Relaxed surfaces of NiMgP2O7 (C2)

Miller indices refer to the conventional cell with roughly a = 6.5 Å, b = 8.3 Å, c = 4.5 Å, beta = 104.0°. A slab's termination, or an adsorbate's site, needn't be the most stable one. Unless it was free, the lattice is the bulk crystal's, which may come from another functional.

A (110) slab (4 Mg, 4 Ni, 28 O and 8 P atoms), relaxed in r2SCAN with the first 28 atoms held:
44
Lattice="5.2358 0 0 1.267 8.8849 0 0 0 23.1644" pbc="T T F"
O 2.456 1.274 5.798
O 3.09 5.716 5.798
O 4.876 3.836 5.974
O 5.51 8.279 5.973
Mg 1.315 2.804 6.433
Mg 1.948 7.246 6.433
P 3.179 0.242 6.64
P 3.813 4.685 6.641
O 2.743 3.861 7.406
O 3.377 8.303 7.405
O 3.96 1.065 7.763
O 4.593 5.508 7.763
O 0.813 2.265 8.253
O 1.446 6.708 8.253
P 4.885 1.546 8.932
P 5.519 5.988 8.932
Ni 2.195 3.447 9.429
Ni 2.828 7.889 9.429
O 3.988 2.492 9.711
O 4.622 6.935 9.711
O 0.051 0.332 9.762
O 0.685 4.774 9.762
O 2.555 0.241 10.902
O 3.189 4.683 10.902
O 1.273 2.466 10.96
O 1.907 6.908 10.96
Mg 4.998 3.794 11.294
Mg 5.631 8.236 11.294
P 1.773 1.244 11.731
P 2.406 5.687 11.731
O 0.579 0.617 12.452
O 1.212 5.06 12.452
O 2.868 1.713 12.757
O 3.501 6.156 12.757
O 4.544 3.422 13.306
O 5.177 7.865 13.306
P 3.481 2.525 13.995
P 4.114 6.968 13.995
Ni 0.125 0.01 14.256
Ni 0.758 4.452 14.256
O 2.338 3.295 14.627
O 2.972 7.738 14.627
O 4.17 1.484 14.856
O 4.803 5.926 14.856

A (110) slab (4 Mg, 4 Ni, 28 O and 8 P atoms), relaxed in r2SCAN with the first 28 atoms held:
44
Lattice="5.2358 0 0 1.267 8.8849 0 0 0 23.1644" pbc="T T F"
O 4.155 1.478 5.805
O 4.789 5.92 5.805
O 2.329 3.299 6.034
O 2.962 7.742 6.034
Ni 0.108 0.002 6.41
Ni 0.742 4.445 6.41
P 3.465 2.519 6.666
P 4.098 6.961 6.666
O 4.53 3.408 7.362
O 5.164 7.851 7.362
O 2.836 1.701 7.89
O 3.469 6.143 7.89
O 0.554 0.61 8.221
O 1.188 5.053 8.221
P 1.752 1.241 8.933
P 2.385 5.683 8.933
Mg 4.998 3.794 9.37
Mg 5.631 8.236 9.37
O 1.273 2.466 9.705
O 1.907 6.908 9.705
O 2.555 0.241 9.762
O 3.189 4.683 9.762
O 0.051 0.332 10.902
O 0.685 4.774 10.902
O 3.988 2.492 10.953
O 4.622 6.935 10.953
Ni 2.195 3.447 11.236
Ni 2.828 7.889 11.236
P 4.852 1.535 11.746
P 5.486 5.977 11.746
O 0.845 2.195 12.376
O 1.478 6.637 12.376
O 3.933 1.073 12.918
O 4.566 5.516 12.917
O 2.736 3.836 13.26
O 3.37 8.278 13.261
P 3.165 0.217 14.031
P 3.799 4.659 14.03
Mg 1.306 2.761 14.205
Mg 1.939 7.203 14.206
O 4.876 3.809 14.67
O 5.51 8.252 14.671
O 2.442 1.239 14.883
O 3.076 5.681 14.883

A (110) slab with CO added as an adsorbate (1 C, 4 Mg, 4 Ni, 29 O and 8 P atoms), relaxed in r2SCAN with the first 28 atoms held:
46
Lattice="5.2358 0 0 1.267 8.8849 0 0 0 23.1644" pbc="T T F"
O 2.456 1.274 5.798
O 3.09 5.716 5.798
O 4.876 3.836 5.974
O 5.51 8.279 5.973
Mg 1.315 2.804 6.433
Mg 1.948 7.246 6.433
P 3.179 0.242 6.64
P 3.813 4.685 6.641
O 2.743 3.861 7.406
O 3.377 8.303 7.405
O 3.96 1.065 7.763
O 4.593 5.508 7.763
O 0.813 2.265 8.253
O 1.446 6.708 8.253
P 4.885 1.546 8.932
P 5.519 5.988 8.932
Ni 2.195 3.447 9.429
Ni 2.828 7.889 9.429
O 3.988 2.492 9.711
O 4.622 6.935 9.711
O 0.051 0.332 9.762
O 0.685 4.774 9.762
O 2.555 0.241 10.902
O 3.189 4.683 10.902
O 1.273 2.466 10.96
O 1.907 6.908 10.96
Mg 4.998 3.794 11.294
Mg 5.631 8.236 11.294
P 1.771 1.243 11.74
P 2.405 5.686 11.726
O 1.208 5.06 12.439
O 0.604 0.622 12.506
O 2.893 1.727 12.74
O 3.494 6.149 12.766
O 4.524 3.467 13.279
O 5.231 7.827 13.264
P 3.471 2.565 13.969
P 4.162 6.954 13.969
Ni 0.761 4.44 14.232
Ni 1.36 8.859 14.348
O 2.318 3.323 14.597
O 3.08 7.762 14.638
O 4.846 5.916 14.843
O 4.161 1.568 14.867
C 6.15 8.25 16.178
O 5.95 7.992 17.253

A (110) slab with CO added as an adsorbate (1 C, 4 Mg, 4 Ni, 29 O and 8 P atoms), relaxed in r2SCAN with the first 28 atoms held:
46
Lattice="5.2358 0 0 1.267 8.8849 0 0 0 23.1644" pbc="T T F"
O 2.456 1.274 5.798
O 3.09 5.716 5.798
O 4.876 3.836 5.974
O 5.51 8.279 5.973
Mg 1.315 2.804 6.433
Mg 1.948 7.246 6.433
P 3.179 0.242 6.64
P 3.813 4.685 6.641
O 2.743 3.861 7.406
O 3.377 8.303 7.405
O 3.96 1.065 7.763
O 4.593 5.508 7.763
O 0.813 2.265 8.253
O 1.446 6.708 8.253
P 4.885 1.546 8.932
P 5.519 5.988 8.932
Ni 2.195 3.447 9.429
Ni 2.828 7.889 9.429
O 3.988 2.492 9.711
O 4.622 6.935 9.711
O 0.051 0.332 9.762
O 0.685 4.774 9.762
O 2.555 0.241 10.902
O 3.189 4.683 10.902
O 1.273 2.466 10.96
O 1.907 6.908 10.96
Mg 4.998 3.794 11.294
Mg 5.631 8.236 11.294
P 1.804 1.26 11.733
P 2.419 5.696 11.734
O 0.622 0.647 12.476
O 1.254 5.079 12.507
O 2.976 1.731 12.679
O 3.545 6.215 12.703
O 5.207 7.87 13.328
O 4.577 3.456 13.353
P 3.521 2.507 13.978
P 4.097 7.005 13.973
Ni 0.143 0.048 14.258
Ni 0.809 4.532 14.355
O 2.319 3.156 14.612
O 2.955 7.788 14.586
O 4.202 1.466 14.848
O 4.666 5.944 14.886
C 1.856 5.441 15.819
O 2.208 5.756 16.839

A (110) slab with CO added as an adsorbate (1 C, 4 Mg, 4 Ni, 29 O and 8 P atoms), relaxed in r2SCAN with the first 28 atoms held:
46
Lattice="5.2358 0 0 1.267 8.8849 0 0 0 23.1644" pbc="T T F"
O 4.155 1.478 5.805
O 4.789 5.92 5.805
O 2.329 3.299 6.034
O 2.962 7.742 6.034
Ni 0.108 0.002 6.41
Ni 0.742 4.445 6.41
P 3.465 2.519 6.666
P 4.098 6.961 6.666
O 4.53 3.408 7.362
O 5.164 7.851 7.362
O 2.836 1.701 7.89
O 3.469 6.143 7.89
O 0.554 0.61 8.221
O 1.188 5.053 8.221
P 1.752 1.241 8.933
P 2.385 5.683 8.933
Mg 4.998 3.794 9.37
Mg 5.631 8.236 9.37
O 1.273 2.466 9.705
O 1.907 6.908 9.705
O 2.555 0.241 9.762
O 3.189 4.683 9.762
O 0.051 0.332 10.902
O 0.685 4.774 10.902
O 3.988 2.492 10.953
O 4.622 6.935 10.953
Ni 2.195 3.447 11.236
Ni 2.828 7.889 11.236
P 4.854 1.535 11.742
P 5.488 5.979 11.75
O 0.847 2.196 12.367
O 1.468 6.637 12.403
O 3.949 1.072 12.927
O 4.55 5.51 12.908
O 2.748 3.81 13.239
O 3.343 8.303 13.233
P 3.138 0.225 14.011
P 3.803 4.635 14.013
Mg 1.305 2.774 14.183
Mg 1.944 7.224 14.268
O 4.886 3.792 14.656
O 5.445 8.242 14.683
O 2.421 1.253 14.869
O 3.071 5.632 14.883
C 2.597 7.938 16.464
O 2.905 8.183 17.514

A (110) slab with H2O added as an adsorbate (2 H, 4 Mg, 4 Ni, 29 O and 8 P atoms), relaxed in r2SCAN with the first 28 atoms held:
47
Lattice="5.2358 0 0 1.267 8.8849 0 0 0 23.1644" pbc="T T F"
O 2.456 1.274 5.798
O 3.09 5.716 5.798
O 4.876 3.836 5.974
O 5.51 8.279 5.973
Mg 1.315 2.804 6.433
Mg 1.948 7.246 6.433
P 3.179 0.242 6.64
P 3.813 4.685 6.641
O 2.743 3.861 7.406
O 3.377 8.303 7.405
O 3.96 1.065 7.763
O 4.593 5.508 7.763
O 0.813 2.265 8.253
O 1.446 6.708 8.253
P 4.885 1.546 8.932
P 5.519 5.988 8.932
Ni 2.195 3.447 9.429
Ni 2.828 7.889 9.429
O 3.988 2.492 9.711
O 4.622 6.935 9.711
O 0.051 0.332 9.762
O 0.685 4.774 9.762
O 2.555 0.241 10.902
O 3.189 4.683 10.902
O 1.273 2.466 10.96
O 1.907 6.908 10.96
Mg 4.998 3.794 11.294
Mg 5.631 8.236 11.294
P 1.776 1.248 11.733
P 2.429 5.698 11.73
O 0.613 0.632 12.503
O 1.241 5.073 12.46
O 2.899 1.776 12.707
O 3.575 6.16 12.706
O 4.555 3.438 13.335
O 5.209 7.884 13.336
P 3.461 2.556 13.975
P 4.153 6.954 13.978
Ni 0.766 4.507 14.251
Ni 0.174 0.082 14.374
O 2.304 3.327 14.608
O 2.979 7.63 14.629
O 4.833 5.91 14.849
O 4.034 1.504 14.89
H 1.455 1.945 15.62
H 2.151 0.588 15.771
O 1.276 1.003 15.789

A (110) slab with H2O added as an adsorbate (2 H, 4 Mg, 4 Ni, 29 O and 8 P atoms), relaxed in r2SCAN with the first 28 atoms held:
47
Lattice="5.2358 0 0 1.267 8.8849 0 0 0 23.1644" pbc="T T F"
O 2.456 1.274 5.798
O 3.09 5.716 5.798
O 4.876 3.836 5.974
O 5.51 8.279 5.973
Mg 1.315 2.804 6.433
Mg 1.948 7.246 6.433
P 3.179 0.242 6.64
P 3.813 4.685 6.641
O 2.743 3.861 7.406
O 3.377 8.303 7.405
O 3.96 1.065 7.763
O 4.593 5.508 7.763
O 0.813 2.265 8.253
O 1.446 6.708 8.253
P 4.885 1.546 8.932
P 5.519 5.988 8.932
Ni 2.195 3.447 9.429
Ni 2.828 7.889 9.429
O 3.988 2.492 9.711
O 4.622 6.935 9.711
O 0.051 0.332 9.762
O 0.685 4.774 9.762
O 2.555 0.241 10.902
O 3.189 4.683 10.902
O 1.273 2.466 10.96
O 1.907 6.908 10.96
Mg 4.998 3.794 11.294
Mg 5.631 8.236 11.294
P 1.768 1.241 11.737
P 2.394 5.68 11.723
O 1.189 5.055 12.428
O 0.598 0.619 12.493
O 2.881 1.728 12.746
O 3.467 6.117 12.793
O 5.199 7.825 13.249
O 4.526 3.45 13.293
P 3.462 2.556 13.979
P 4.136 6.962 13.963
Ni 0.758 4.44 14.228
Ni 1.363 8.862 14.339
O 2.314 3.331 14.601
O 3.053 7.753 14.645
O 4.131 1.548 14.88
O 4.846 5.939 14.856
H 5.648 7.286 16.068
O 5.977 8.199 16.164
H 5.201 8.751 16.334

A (110) slab with H2O added as an adsorbate (2 H, 4 Mg, 4 Ni, 29 O and 8 P atoms), relaxed in r2SCAN with the first 28 atoms held:
47
Lattice="5.2358 0 0 1.267 8.8849 0 0 0 23.1644" pbc="T T F"
O 4.155 1.478 5.805
O 4.789 5.92 5.805
O 2.329 3.299 6.034
O 2.962 7.742 6.034
Ni 0.108 0.002 6.41
Ni 0.742 4.445 6.41
P 3.465 2.519 6.666
P 4.098 6.961 6.666
O 4.53 3.408 7.362
O 5.164 7.851 7.362
O 2.836 1.701 7.89
O 3.469 6.143 7.89
O 0.554 0.61 8.221
O 1.188 5.053 8.221
P 1.752 1.241 8.933
P 2.385 5.683 8.933
Mg 4.998 3.794 9.37
Mg 5.631 8.236 9.37
O 1.273 2.466 9.705
O 1.907 6.908 9.705
O 2.555 0.241 9.762
O 3.189 4.683 9.762
O 0.051 0.332 10.902
O 0.685 4.774 10.902
O 3.988 2.492 10.953
O 4.622 6.935 10.953
Ni 2.195 3.447 11.236
Ni 2.828 7.889 11.236
P 4.825 1.519 11.749
P 5.489 5.976 11.748
O 0.813 2.172 12.39
O 1.461 6.625 12.418
O 3.821 1.065 12.849
O 4.551 5.452 12.875
O 2.731 3.836 13.312
O 3.317 8.248 13.312
P 3.11 0.234 14.023
P 3.841 4.631 14.033
Mg 1.305 2.719 14.184
Mg 1.863 7.112 14.341
O 4.922 3.766 14.669
O 5.497 8.357 14.67
O 2.405 1.262 14.884
O 3.241 5.676 14.937
H 5.107 6.509 15.845
H 5.908 5.214 15.879
O 6.014 6.173 15.864

A (110) slab (4 Mg, 4 Ni, 28 O and 8 P atoms), relaxed in HSE06+D4 with the first 28 atoms held:
44
Lattice="5.2358 0 0 1.267 8.8849 0 0 0 23.1644" pbc="T T F"
O 2.456 1.274 5.798
O 3.09 5.716 5.798
O 4.876 3.836 5.974
O 5.51 8.279 5.973
Mg 1.315 2.804 6.433
Mg 1.948 7.246 6.433
P 3.179 0.242 6.64
P 3.813 4.685 6.641
O 2.743 3.861 7.406
O 3.377 8.303 7.405
O 3.96 1.065 7.763
O 4.593 5.508 7.763
O 0.813 2.265 8.253
O 1.446 6.708 8.253
P 4.885 1.546 8.932
P 5.519 5.988 8.932
Ni 2.195 3.447 9.429
Ni 2.828 7.889 9.429
O 3.988 2.492 9.711
O 4.622 6.935 9.711
O 0.051 0.332 9.762
O 0.685 4.774 9.762
O 2.555 0.241 10.902
O 3.189 4.683 10.902
O 1.273 2.466 10.96
O 1.907 6.908 10.96
Mg 4.998 3.794 11.294
Mg 5.631 8.236 11.294
P 1.771 1.244 11.723
P 2.405 5.686 11.723
O 0.582 0.617 12.443
O 1.216 5.059 12.443
O 2.865 1.712 12.745
O 3.498 6.155 12.746
O 4.538 3.417 13.296
O 5.171 7.86 13.296
P 3.476 2.522 13.978
P 4.11 6.965 13.978
Ni 0.12 0.007 14.239
Ni 0.754 4.45 14.239
O 2.336 3.29 14.608
O 2.969 7.732 14.608
O 4.163 1.485 14.838
O 4.796 5.927 14.838

A (110) slab with CO added as an adsorbate (1 C, 4 Mg, 4 Ni, 29 O and 8 P atoms), relaxed in HSE06+D4 with the first 28 atoms held:
46
Lattice="5.2358 0 0 1.267 8.8849 0 0 0 23.1644" pbc="T T F"
O 2.456 1.274 5.798
O 3.09 5.716 5.798
O 4.876 3.836 5.974
O 5.51 8.279 5.973
Mg 1.315 2.804 6.433
Mg 1.948 7.246 6.433
P 3.179 0.242 6.64
P 3.813 4.685 6.641
O 2.743 3.861 7.406
O 3.377 8.303 7.405
O 3.96 1.065 7.763
O 4.593 5.508 7.763
O 0.813 2.265 8.253
O 1.446 6.708 8.253
P 4.885 1.546 8.932
P 5.519 5.988 8.932
Ni 2.195 3.447 9.429
Ni 2.828 7.889 9.429
O 3.988 2.492 9.711
O 4.622 6.935 9.711
O 0.051 0.332 9.762
O 0.685 4.774 9.762
O 2.555 0.241 10.902
O 3.189 4.683 10.902
O 1.273 2.466 10.96
O 1.907 6.908 10.96
Mg 4.998 3.794 11.294
Mg 5.631 8.236 11.294
P 1.769 1.241 11.728
P 2.401 5.684 11.716
O 1.21 5.057 12.426
O 0.601 0.619 12.481
O 2.877 1.725 12.732
O 3.482 6.147 12.756
O 5.213 7.827 13.247
O 4.521 3.453 13.267
P 4.15 6.955 13.948
P 3.466 2.557 13.952
Ni 0.754 4.441 14.212
Ni 1.365 8.866 14.308
O 2.321 3.32 14.579
O 3.067 7.754 14.617
O 4.153 1.558 14.844
O 4.839 5.925 14.821
C 6.134 8.217 16.217
O 5.926 7.93 17.275

A (110) slab with H2O added as an adsorbate (2 H, 4 Mg, 4 Ni, 29 O and 8 P atoms), relaxed in HSE06+D4 with the first 28 atoms held:
47
Lattice="5.2358 0 0 1.267 8.8849 0 0 0 23.1644" pbc="T T F"
O 2.456 1.274 5.798
O 3.09 5.716 5.798
O 4.876 3.836 5.974
O 5.51 8.279 5.973
Mg 1.315 2.804 6.433
Mg 1.948 7.246 6.433
P 3.179 0.242 6.64
P 3.813 4.685 6.641
O 2.743 3.861 7.406
O 3.377 8.303 7.405
O 3.96 1.065 7.763
O 4.593 5.508 7.763
O 0.813 2.265 8.253
O 1.446 6.708 8.253
P 4.885 1.546 8.932
P 5.519 5.988 8.932
Ni 2.195 3.447 9.429
Ni 2.828 7.889 9.429
O 3.988 2.492 9.711
O 4.622 6.935 9.711
O 0.051 0.332 9.762
O 0.685 4.774 9.762
O 2.555 0.241 10.902
O 3.189 4.683 10.902
O 1.273 2.466 10.96
O 1.907 6.908 10.96
Mg 4.998 3.794 11.294
Mg 5.631 8.236 11.294
P 1.766 1.24 11.728
P 2.391 5.678 11.714
O 1.193 5.052 12.415
O 0.601 0.619 12.48
O 2.875 1.731 12.732
O 3.46 6.116 12.781
O 5.191 7.821 13.226
O 4.518 3.449 13.278
P 4.13 6.965 13.937
P 3.456 2.556 13.957
Ni 0.749 4.444 14.206
Ni 1.36 8.862 14.316
O 2.311 3.328 14.577
O 3.051 7.758 14.613
O 4.842 5.953 14.835
O 4.126 1.553 14.855
H 5.617 7.29 16.037
O 5.966 8.192 16.142
H 5.211 8.762 16.327

A (110) slab with H2O added as an adsorbate (2 H, 4 Mg, 4 Ni, 29 O and 8 P atoms), relaxed in HSE06+D4 with the first 28 atoms held:
47
Lattice="5.2358 0 0 1.267 8.8849 0 0 0 23.1644" pbc="T T F"
O 2.456 1.274 5.798
O 3.09 5.716 5.798
O 4.876 3.836 5.974
O 5.51 8.279 5.973
Mg 1.315 2.804 6.433
Mg 1.948 7.246 6.433
P 3.179 0.242 6.64
P 3.813 4.685 6.641
O 2.743 3.861 7.406
O 3.377 8.303 7.405
O 3.96 1.065 7.763
O 4.593 5.508 7.763
O 0.813 2.265 8.253
O 1.446 6.708 8.253
P 4.885 1.546 8.932
P 5.519 5.988 8.932
Ni 2.195 3.447 9.429
Ni 2.828 7.889 9.429
O 3.988 2.492 9.711
O 4.622 6.935 9.711
O 0.051 0.332 9.762
O 0.685 4.774 9.762
O 2.555 0.241 10.902
O 3.189 4.683 10.902
O 1.273 2.466 10.96
O 1.907 6.908 10.96
Mg 4.998 3.794 11.294
Mg 5.631 8.236 11.294
P 1.777 1.248 11.723
P 2.429 5.698 11.721
O 0.62 0.636 12.491
O 1.25 5.072 12.451
O 2.901 1.778 12.688
O 3.572 6.164 12.692
O 4.55 3.437 13.32
O 5.214 7.877 13.309
P 3.46 2.552 13.949
P 4.156 6.956 13.951
Ni 0.765 4.508 14.234
Ni 0.175 0.081 14.354
O 2.3 3.311 14.583
O 2.991 7.643 14.598
O 4.832 5.919 14.825
O 4.03 1.502 14.86
H 1.485 1.943 15.582
H 2.151 0.589 15.768
O 1.284 1.012 15.77
